Relaxed surfaces of CuAlSe2 (I-42d)

Miller indices refer to the conventional cell with roughly a = 5.6 Å, c = 11.0 Å. A slab's termination, or an adsorbate's site, needn't be the most stable one. Unless it was free, the lattice is the bulk crystal's, which may come from another functional.

A (110) slab (6 Al, 6 Cu and 12 Se atoms), relaxed in r2SCAN+rVV10:
24
Lattice="6.769 0 0 -2.1834 6.4072 0 0 0 24.001" pbc="T T F"
Se 2.327 5.547 6.654
Se -0.03 2.378 7.095
Al 6.271 0.138 7.737
Cu 2.028 3.485 7.684
Cu 1.572 6.261 8.784
Se -0.901 5.618 8.998
Se 3.489 2.313 9.117
Al -1.048 3.229 9.056
Cu 0.052 0.005 10.907
Se 2.37 5.537 10.978
Se 0.044 2.415 11.057
Al 2.335 3.134 11.05
Se -1.048 5.619 12.944
Se 3.462 2.334 13.023
Al 1.243 6.337 12.951
Cu -1.04 3.209 13.094
Al 0.043 0.025 14.945
Se 2.397 5.516 14.884
Se 0.191 2.414 15.003
Cu 2.664 3.058 15.217
Cu 3.12 0.282 16.317
Al 5.179 3.341 16.264
Se -1.121 5.582 16.906
Se 3.419 2.344 17.347

A (101) slab (6 Al, 6 Cu and 12 Se atoms), relaxed in r2SCAN+rVV10 with the first 10 atoms held:
24
Lattice="5.5714 0 0 -2.7857 6.1692 0 0 0 28.4242" pbc="T T F"
Se 1.393 5.514 11.412
Cu 2.786 3.654 12.041
Se 1.384 1.797 12.662
Cu 0 6.109 13.284
Se -1.393 4.249 13.913
Al 0 2.396 14.527
Se 4.187 0.539 15.148
Al 2.786 4.851 15.769
Se 1.393 2.998 16.383
Cu 2.786 1.138 17.012
Se 1.011 4.236 7.37
Cu 2.677 5.554 8.074
Cu 2.469 2.991 8.694
Se 1.514 0.692 8.973
Al 0.11 4.905 9.446
Se -1.326 3.09 10.204
Al 0.012 1.175 10.797
Se -1.403 5.427 17.636
Cu 0.132 3.653 18.348
Se 4.272 1.749 18.8
Al 2.796 5.989 19.549
Al 2.335 2.172 20.056
Se 1.344 4.266 20.318
Se 1.392 0.502 21.311

A (102) slab (12 Al, 12 Cu and 24 Se atoms), relaxed in r2SCAN+rVV10:
48
Lattice="5.5714 0 0 0 15.664 0 0 0 23.9412" pbc="T T F"
Se 4.129 1.916 6.664
Se 4.283 5.797 6.844
Se 4.097 13.692 6.885
Se 4.185 9.663 7.108
Cu 5.149 0.008 7.627
Al 5.059 3.713 7.703
Cu 5.13 11.772 7.689
Al 5.124 7.689 7.969
Cu 3.245 1.919 8.855
Cu 2.994 5.741 8.881
Al 2.937 13.729 8.882
Se 1.521 0.051 9.016
Al 2.825 9.883 9.046
Se 1.451 3.817 9.053
Se 1.615 7.749 9.068
Se 1.46 11.794 9.072
Cu 0.025 7.787 10.846
Se 4.28 5.757 10.948
Al 0.09 15.593 10.925
Se 4.235 1.907 11.048
Al 0.119 3.806 11.039
Se 4.217 9.749 11.004
Cu 0.026 11.738 10.996
Se 4.201 13.697 10.974
Al 2.905 5.865 12.902
Se 1.449 7.765 12.893
Cu 2.812 13.598 12.945
Se 1.432 15.586 12.937
Se 1.494 3.915 12.993
Al 2.875 9.743 13.016
Se 1.416 11.638 12.967
Cu 2.81 1.884 13.096
Se 4.401 1.923 14.873
Se 4.236 5.855 14.888
Se 4.307 9.621 14.925
Se 4.245 13.542 14.869
Al 0.039 15.453 14.895
Cu 0.208 3.931 15.061
Cu 0.46 7.753 15.086
Al 0.151 11.607 15.059
Al 2.338 1.983 15.973
Al 2.273 5.958 16.238
Cu 2.363 9.664 16.314
Cu 2.345 13.563 16.252
Se 1.4 0.009 16.833
Se 1.497 3.875 17.097
Se 1.311 11.644 17.056
Se 1.343 7.756 17.277

A (211) slab (10 Al, 10 Cu and 20 Se atoms), relaxed in r2SCAN+rVV10 with the first 16 atoms held:
40
Lattice="6.769 0 0 -0.1095 10.3869 0 0 0 27.1946" pbc="T T F"
Cu 5.568 5.181 11.323
Se 3.299 5.925 11.634
Cu 4.476 1.47 11.93
Se 2.207 2.218 12.23
Al 3.275 8.146 12.538
Se 1.013 8.884 12.834
Al 2.183 4.434 13.145
Se 6.69 5.169 13.453
Cu 1.092 0.723 13.753
Se 5.592 1.466 14.064
Cu 6.66 7.399 14.36
Se 4.391 8.146 14.66
Al 5.568 3.687 14.968
Se 3.306 4.426 15.264
Al 4.367 10.363 15.575
Se 2.214 0.71 15.883
Se 4.309 0.887 6.93
Cu 6.178 0.311 8.022
Se 2.109 3.673 8.579
Al 4.102 2.421 8.671
Cu 3.6 10.239 8.966
Se 1.122 10.277 9.298
Se 6.433 6.65 9.544
Cu 1.648 5.581 10
Al 1.068 2.178 10.107
Se 5.591 2.974 10.416
Al -0.068 8.635 10.697
Se 4.474 9.595 11.049
Cu 3.395 6.627 16.286
Se 1.04 7.221 16.484
Al 0.618 9.483 16.698
Cu 2.419 2.987 17.036
Se 0.005 3.648 17.019
Se 5.431 10.25 17.701
Cu 5.166 2.25 17.967
Al 6.586 5.798 18.124
Se 4.398 6.644 18.452
Al 2.95 4.874 19.072
Se 3.263 2.594 19.214
Se 1.055 5.768 20.079
